Relaxed structures from a DFT study of Ti on Ir's site at the 1/2⟨110⟩ edge dislocation in Ir (Fm-3m)

They can include metastable forms and reference structures, such as a clean host or a free molecule. Learned potentials proposed many of the starting structures, and made any amorphous part.

The defect in the perfect supercell (Ir287Ti), relaxed in PBEsol with the first 48 atoms held:
288
Lattice="21.6691 0 0 10.8345 19.9043 0 0 0 9.383" pbc="T T T"
Ir 5.417 6.635 0
Ir 8.126 6.635 0
Ir 10.835 6.635 0
Ir 13.543 6.635 0
Ir 9.48 2.212 0.782
Ir 17.606 8.846 0.782
Ir 20.315 8.846 0.782
Ir 23.023 8.846 0.782
Ir 20.315 15.481 0.782
Ir 8.126 4.423 1.564
Ir 10.835 4.423 1.564
Ir 18.96 11.058 1.564
Ir 21.669 11.058 1.564
Ir 9.48 0 2.346
Ir 6.772 6.635 2.346
Ir 9.48 6.635 2.346
Ir 12.189 6.635 2.346
Ir 20.315 13.27 2.346
Ir 16.252 8.846 3.128
Ir 18.96 8.846 3.128
Ir 21.669 8.846 3.128
Ir 24.378 8.846 3.128
Ir 9.48 4.423 3.91
Ir 20.315 11.058 3.91
Ir 5.417 6.635 4.692
Ir 8.126 6.635 4.692
Ir 10.835 6.635 4.692
Ir 13.543 6.635 4.692
Ir 9.48 2.212 5.473
Ir 17.606 8.846 5.473
Ir 20.315 8.846 5.473
Ir 23.023 8.846 5.473
Ir 20.315 15.481 5.473
Ir 8.126 4.423 6.255
Ir 10.835 4.423 6.255
Ir 18.96 11.058 6.255
Ir 21.669 11.058 6.255
Ir 9.48 0 7.037
Ir 6.772 6.635 7.037
Ir 9.48 6.635 7.037
Ir 12.189 6.635 7.037
Ir 20.315 13.27 7.037
Ir 16.252 8.846 7.819
Ir 18.96 8.846 7.819
Ir 21.669 8.846 7.819
Ir 24.378 8.846 7.819
Ir 9.48 4.423 8.601
Ir 20.315 11.058 8.601
Ir 2.705 -0.001 0
Ir 5.418 0.001 0.001
Ir 8.127 0 0
Ir 10.834 0 0
Ir 13.542 0.002 0.001
Ir 16.255 -0.001 0
Ir 16.252 6.636 0
Ir 18.961 6.635 0
Ir 21.668 6.635 0.001
Ir 24.378 6.635 0
Ir 8.127 13.272 0
Ir 10.832 13.272 0
Ir 16.252 13.27 -0.001
Ir 18.961 13.27 -0.001
Ir 21.669 13.269 0
Ir 24.378 13.269 -0.001
Ir 1.364 2.228 0.786
Ir 4.065 2.212 0.782
Ir 6.772 2.212 0.783
Ir 12.188 2.212 0.783
Ir 14.895 2.212 0.782
Ir 17.596 2.229 0.786
Ir 20.314 2.209 0.779
Ir 6.771 8.845 0.782
Ir 9.48 8.846 0.781
Ir 12.189 8.845 0.782
Ir 14.897 8.845 0.783
Ir 25.732 8.845 0.782
Ir 9.48 15.492 0.775
Ir 12.182 15.485 0.778
Ir 14.895 15.483 0.779
Ir 17.607 15.481 0.781
Ir 23.023 15.48 0.781
Ir 25.735 15.483 0.779
Ir 28.448 15.485 0.778
Ir 2.708 4.421 1.563
Ir 5.418 4.424 1.564
Ir 13.542 4.424 1.564
Ir 16.252 4.421 1.564
Ir 18.961 4.425 1.563
Ir 21.668 4.426 1.563
Ir 8.125 11.056 1.564
Ir 10.835 11.056 1.564
Ir 13.543 11.058 1.563
Ir 16.252 11.057 1.563
Ir 24.378 11.057 1.563
Ir 27.087 11.058 1.563
Ir 10.826 17.694 1.55
Ir 13.538 17.694 1.564
Ir 16.254 17.692 1.567
Ir 18.961 17.693 1.563
Ir 21.668 17.693 1.564
Ir 24.375 17.692 1.567
Ir 27.09 17.694 1.564
Ir 29.802 17.693 1.55
Ir 1.353 0 2.342
Ir 4.06 -0.001 2.344
Ir 6.772 0 2.346
Ir 12.188 0.001 2.346
Ir 14.9 -0.001 2.344
Ir 17.607 0.001 2.341
Ir 4.062 6.632 2.346
Ir 14.899 6.632 2.346
Ir 17.606 6.635 2.346
Ir 20.315 6.633 2.348
Ir 23.024 6.635 2.346
Ir 12.186 13.273 2.345
Ir 14.898 13.27 2.344
Ir 17.606 13.27 2.345
Ir 23.024 13.27 2.345
Ir 25.732 13.269 2.344
Ir 28.443 13.272 2.345
Ir 31.148 19.898 2.342
Ir 9.48 13.255 2.358
Ir 2.71 2.211 3.13
Ir 5.417 2.211 3.128
Ir 8.126 2.212 3.128
Ir 10.834 2.212 3.128
Ir 13.543 2.211 3.128
Ir 16.25 2.211 3.13
Ir 18.959 2.21 3.122
Ir 21.67 2.21 3.123
Ir 5.418 8.848 3.128
Ir 8.126 8.846 3.127
Ir 10.834 8.845 3.128
Ir 13.542 8.847 3.128
Ir 10.832 15.486 3.129
Ir 13.542 15.481 3.125
Ir 16.252 15.481 3.127
Ir 18.96 15.481 3.127
Ir 21.669 15.481 3.127
Ir 24.377 15.481 3.127
Ir 27.087 15.482 3.125
Ir 29.797 15.485 3.129
Ir 4.064 4.423 3.91
Ir 6.771 4.423 3.91
Ir 12.189 4.423 3.91
Ir 14.897 4.423 3.91
Ir 17.606 4.423 3.91
Ir 20.315 4.421 3.91
Ir 23.023 4.422 3.91
Ir 6.772 11.059 3.909
Ir 9.48 11.06 3.909
Ir 12.189 11.058 3.91
Ir 14.898 11.058 3.909
Ir 17.606 11.059 3.909
Ir 23.023 11.058 3.909
Ir 25.731 11.058 3.909
Ir 12.208 17.692 3.91
Ir 14.903 17.693 3.91
Ir 17.609 17.693 3.91
Ir 20.315 17.693 3.91
Ir 23.021 17.692 3.909
Ir 25.727 17.692 3.909
Ir 28.421 17.693 3.909
Ir 31.149 17.693 3.91
Ir 2.707 -0.001 4.694
Ir 5.418 0 4.692
Ir 8.126 0.001 4.692
Ir 10.835 0.001 4.692
Ir 13.543 0 4.692
Ir 16.253 0 4.694
Ir 16.253 6.634 4.692
Ir 18.961 6.636 4.692
Ir 21.669 6.635 4.692
Ir 24.377 6.633 4.692
Ir 8.125 13.271 4.697
Ir 10.836 13.271 4.697
Ir 13.545 13.27 4.689
Ir 16.252 13.27 4.691
Ir 18.961 13.27 4.691
Ir 21.669 13.27 4.691
Ir 24.378 13.27 4.691
Ir 27.085 13.27 4.689
Ir 10.833 19.9 4.69
Ir 29.797 19.9 4.69
Ir 1.351 2.209 5.474
Ir 4.063 2.212 5.475
Ir 6.771 2.212 5.474
Ir 12.189 2.211 5.474
Ir 14.897 2.212 5.475
Ir 17.609 2.208 5.474
Ir 20.315 2.227 5.461
Ir 6.771 8.846 5.473
Ir 9.48 8.848 5.471
Ir 12.189 8.846 5.473
Ir 14.896 8.849 5.473
Ir 25.733 8.849 5.473
Ir 9.481 15.487 5.477
Ir 12.188 15.48 5.478
Ir 14.895 15.482 5.475
Ir 17.607 15.481 5.473
Ir 23.023 15.481 5.473
Ir 25.735 15.482 5.475
Ir 28.442 15.481 5.478
Ir 2.708 4.423 6.256
Ir 5.417 4.424 6.256
Ir 13.543 4.423 6.256
Ir 16.252 4.423 6.256
Ir 18.96 4.425 6.255
Ir 21.67 4.425 6.256
Ir 8.127 11.056 6.256
Ir 10.834 11.056 6.256
Ir 13.543 11.06 6.256
Ir 16.253 11.057 6.255
Ir 24.377 11.057 6.255
Ir 27.087 11.06 6.256
Ir 10.828 17.693 6.268
Ir 13.539 17.692 6.255
Ir 16.254 17.693 6.252
Ir 18.962 17.693 6.255
Ir 21.668 17.693 6.256
Ir 24.376 17.693 6.252
Ir 27.091 17.691 6.255
Ir 29.804 17.692 6.269
Ir 6.772 0.001 7.038
Ir 12.188 0 7.038
Ir 4.063 6.636 7.037
Ir 14.898 6.636 7.037
Ir 17.606 6.636 7.037
Ir 20.315 6.635 7.038
Ir 23.024 6.636 7.037
Ir 9.481 13.272 7.04
Ir 12.199 13.252 7.033
Ir 14.9 13.269 7.037
Ir 17.607 13.269 7.037
Ir 23.023 13.269 7.036
Ir 25.73 13.269 7.037
Ir 28.431 13.252 7.033
Ir 12.182 19.9 7.041
Ir 14.895 19.902 7.04
Ir 25.735 19.902 7.04
Ir 28.448 19.9 7.042
Ir 31.149 19.893 7.044
Ir 2.706 2.21 7.821
Ir 5.418 2.212 7.82
Ir 8.126 2.212 7.819
Ir 10.834 2.211 7.82
Ir 13.543 2.211 7.82
Ir 16.255 2.209 7.82
Ir 18.963 2.209 7.819
Ir 21.668 2.209 7.819
Ir 5.417 8.846 7.819
Ir 8.127 8.846 7.818
Ir 10.834 8.846 7.819
Ir 13.543 8.845 7.819
Ir 10.828 15.492 7.823
Ir 13.54 15.482 7.819
Ir 16.253 15.479 7.818
Ir 18.961 15.481 7.819
Ir 21.668 15.481 7.819
Ir 24.377 15.48 7.818
Ir 27.09 15.482 7.819
Ir 29.802 15.491 7.822
Ir 4.064 4.423 8.601
Ir 6.772 4.423 8.601
Ir 12.188 4.423 8.601
Ir 14.898 4.423 8.6
Ir 17.606 4.426 8.599
Ir 20.315 4.418 8.6
Ir 23.023 4.426 8.6
Ir 6.772 11.055 8.602
Ir 9.48 11.062 8.602
Ir 12.189 11.055 8.603
Ir 14.897 11.058 8.602
Ir 17.607 11.058 8.601
Ir 23.023 11.058 8.601
Ir 25.732 11.058 8.601
Ir 12.175 17.692 8.601
Ir 14.914 17.693 8.6
Ir 17.601 17.692 8.601
Ir 20.315 17.693 8.601
Ir 23.028 17.693 8.601
Ir 25.715 17.692 8.602
Ir 28.454 17.693 8.601
Ti 31.149 17.692 8.601
Ir 13.54 13.272 9.382
Ir 27.089 13.271 9.382
Ir 10.828 19.895 9.38
Ir 29.801 19.894 9.38
